Relaxed crystal structures

LaThSb2 (R-3m), relaxed in r2SCAN+rVV10:
{"group": "R-3m", "cell": {"a": 4.543, "c": 22.336}, "sites": [["Th", "3a", 0, 0, 0], ["La", "3b", 0, 0, 0.5], ["Sb", "6c", 0, 0, 0.2522]]}

AcThBiSb (R3m), relaxed in r2SCAN+rVV10:
{"group": "R3m", "cell": {"a": 4.645, "c": 23.028}, "sites": [["Th", "3a", 0, 0, 0], ["Ac", "3a", 0, 0, 0.5044], ["Sb", "3a", 0, 0, 0.2578], ["Bi", "3a", 0, 0, 0.7468]]}

NaTh3Bi2Sb2 (R-3m), relaxed in r2SCAN+rVV10:
{"group": "R-3m", "cell": {"a": 4.566, "c": 44.72}, "sites": [["Na", "3a", 0, 0, 0], ["Sb", "6c", 0, 0, 0.3764], ["Th", "6c", 0, 0, 0.2539], ["Bi", "6c", 0, 0, 0.1242], ["Th", "3b", 0, 0, 0.5]]}

Th2TlSb (R-3m), relaxed in LDA:
{"group": "R-3m", "cell": {"a": 4.444, "c": 21.678}, "sites": [["Sb", "3a", 0, 0, 0], ["Tl", "3b", 0, 0, 0.5], ["Th", "6c", 0, 0, 0.2489]]}

La2Th2TlSb3 (P4/mmm), relaxed in r2SCAN+rVV10:
{"group": "P4/mmm", "cell": {"a": 6.438, "c": 6.429}, "sites": [["Tl", "1a", 0, 0, 0], ["Sb", "1c", 0.5, 0.5, 0], ["Sb", "2e", 0, 0.5, 0.5], ["Th", "2f", 0, 0.5, 0], ["La", "1b", 0, 0, 0.5], ["La", "1d", 0.5, 0.5, 0.5]]}

Th2PbSb (R-3m), relaxed in r2SCAN+rVV10:
{"group": "R-3m", "cell": {"a": 4.537, "c": 22.114}, "sites": [["Sb", "3a", 0, 0, 0], ["Pb", "3b", 0, 0, 0.5], ["Th", "6c", 0, 0, 0.2501]]}
